Relaxed structures: Pm-3n Nb3Te(100) on Fm-3m LaN(100)

1 cell of Nb3Te(100) on 2 of LaN(100), with [001] along [001]; the film is strained by +0.7% and +0.7% in the plane and −0.2% along its normal. The learned potential PET-MAD placed the film on the substrate, for up to three pairs of terminations. DFT then relaxed up to 6 Å on each side of the interface, with the rest of the substrate held and the rest of the film rigid, and the same atoms of each slab alone.

The interface (18 La, 18 N, 15 Nb and 5 Te atoms), relaxed in r2SCAN+rVV10:
56
Lattice="3.7406 3.7406 0 -3.7406 3.7406 0 0 0 48" pbc="T T F"
La 0.002 0.002 6.579
La 0.002 3.743 6.579
N -1.877 5.598 6.672
N 1.864 5.598 6.672
N -0.004 3.743 9.024
N 3.737 3.743 9.024
La -1.867 1.871 9.105
La -1.867 5.611 9.105
La 0 0 11.7
N -1.87 1.87 11.7
N 1.87 1.87 11.7
La 0 3.741 11.7
N 0 0 14.345
La -1.87 1.87 14.345
La 1.87 1.87 14.345
N 0 3.741 14.345
La 0 0 16.99
N -1.87 1.87 16.99
N 1.87 1.87 16.99
La 0 3.741 16.99
N 0 0 19.635
La -1.87 1.87 19.635
La 1.87 1.87 19.635
N 0 3.741 19.635
La 0 0 22.28
N -1.87 1.87 22.28
N 1.87 1.87 22.28
La 0 3.741 22.28
La -1.869 1.87 24.927
N 0.003 3.749 24.941
La -1.864 5.615 24.87
N 3.724 3.73 24.994
N -1.827 1.936 27.328
La -3.728 3.749 27.49
La -0.01 3.73 27.543
N -1.854 5.625 27.655
Nb -1.838 5.638 29.623
Te 0.061 3.793 30.801
Nb -0.837 0.945 30.885
Nb -2.782 2.89 30.879
Nb -1.815 5.654 32.253
Nb -0.877 2.852 33.457
Te -3.684 3.785 33.507
Nb 0.989 4.718 33.461
Nb -1.813 5.656 34.806
Nb -0.881 0.979 36.097
Nb -2.747 2.849 36.096
Te 0.056 3.785 36.096
Nb -1.815 5.656 37.439
Te -3.684 3.784 38.613
Nb -0.876 2.852 38.741
Nb 0.99 4.72 38.745
Nb -1.814 5.651 40.13
Nb -0.84 0.937 41.106
Nb -2.794 2.89 41.11
Te 0.057 3.777 41.488

The strained slab of Pm-3n Nb3Te(100) alone (15 Nb and 5 Te atoms), relaxed in r2SCAN+rVV10:
20
Lattice="3.7406 3.7406 0 -3.7406 3.7406 0 0 0 25.6" pbc="T T F"
Nb -1.813 5.658 6.901
Te 0.078 3.808 7.941
Nb -0.822 0.963 8.131
Nb -2.767 2.908 8.132
Nb -1.798 5.672 9.365
Nb -0.853 2.877 10.642
Nb 0.998 4.728 10.643
Te -3.668 3.803 10.702
Nb -1.797 5.673 11.985
Nb -0.864 0.996 13.288
Nb -2.73 2.866 13.286
Te 0.073 3.802 13.286
Nb -1.798 5.673 14.63
Te -3.667 3.801 15.804
Nb -0.86 2.869 15.932
Nb 1.007 4.737 15.936
Nb -1.797 5.668 17.321
Nb -0.823 0.954 18.296
Nb -2.777 2.908 18.3
Te 0.073 3.794 18.679

The interface (18 La, 18 N, 15 Nb and 5 Te atoms), relaxed in r2SCAN+rVV10:
56
Lattice="3.7406 3.7406 0 -3.7406 3.7406 0 0 0 50.4" pbc="T T F"
La 0.002 0.002 7.606
La 0.002 3.743 7.606
N -1.877 5.598 7.7
N 1.864 5.598 7.7
La -1.867 1.871 10.133
N -0.004 3.743 10.052
N 3.737 3.743 10.052
La -1.867 5.611 10.133
La 0 0 12.728
N -1.87 1.87 12.728
N 1.87 1.87 12.728
La 0 3.741 12.728
N 0 0 15.373
La -1.87 1.87 15.373
La 1.87 1.87 15.373
N 0 3.741 15.373
La 0 0 18.018
N -1.87 1.87 18.018
N 1.87 1.87 18.018
La 0 3.741 18.018
N 0 0 20.663
La -1.87 1.87 20.663
La 1.87 1.87 20.663
N 0 3.741 20.663
La 0 0 23.308
N -1.87 1.87 23.308
N 1.87 1.87 23.308
La 0 3.741 23.308
La -1.863 1.867 25.875
La 1.883 1.907 25.935
N -0.1 0.106 26.016
N 0.088 3.818 26.065
N -1.881 5.294 28.257
La -0.058 3.778 28.536
La 0.067 0.101 28.594
N 1.824 5.587 29.005
Nb 1.756 5.493 30.995
Te -1.236 6.217 31.3
Nb -0.172 3.536 31.625
Nb -3.1 4.351 32.445
Te -1.29 2.424 33.921
Nb 1.558 3.398 33.911
Nb -0.311 5.273 33.912
Nb -3.115 4.338 35.15
Nb -0.301 3.412 36.508
Nb 1.567 5.28 36.506
Te -1.237 6.215 36.506
Nb -3.108 4.345 37.819
Te -1.237 2.475 39.077
Nb 1.572 3.404 39.165
Nb -0.309 5.285 39.165
Nb -3.108 4.347 40.446
Nb 1.597 5.316 41.648
Nb -0.34 3.382 41.653
Te -1.243 6.22 41.923
Nb -3.111 4.349 42.886

The strained slab of Pm-3n Nb3Te(100) alone (15 Nb and 5 Te atoms), relaxed in r2SCAN+rVV10:
20
Lattice="3.7406 3.7406 0 -3.7406 3.7406 0 0 0 25.6" pbc="T T F"
Te -1.223 6.246 6.933
Nb -0.329 3.399 7.309
Nb 1.624 5.353 7.309
Nb -3.094 4.376 8.246
Nb 1.587 3.436 9.675
Nb -0.292 5.316 9.675
Te -1.223 2.506 9.771
Nb -3.094 4.376 10.944
Nb -0.286 3.443 12.306
Nb 1.581 5.31 12.304
Te -1.223 6.245 12.305
Nb -3.094 4.376 13.617
Te -1.223 2.505 14.876
Nb 1.587 3.434 14.964
Nb -0.295 5.316 14.963
Nb -3.093 4.377 16.245
Nb 1.611 5.346 17.446
Nb -0.325 3.413 17.452
Te -1.228 6.251 17.721
Nb -3.096 4.379 18.684
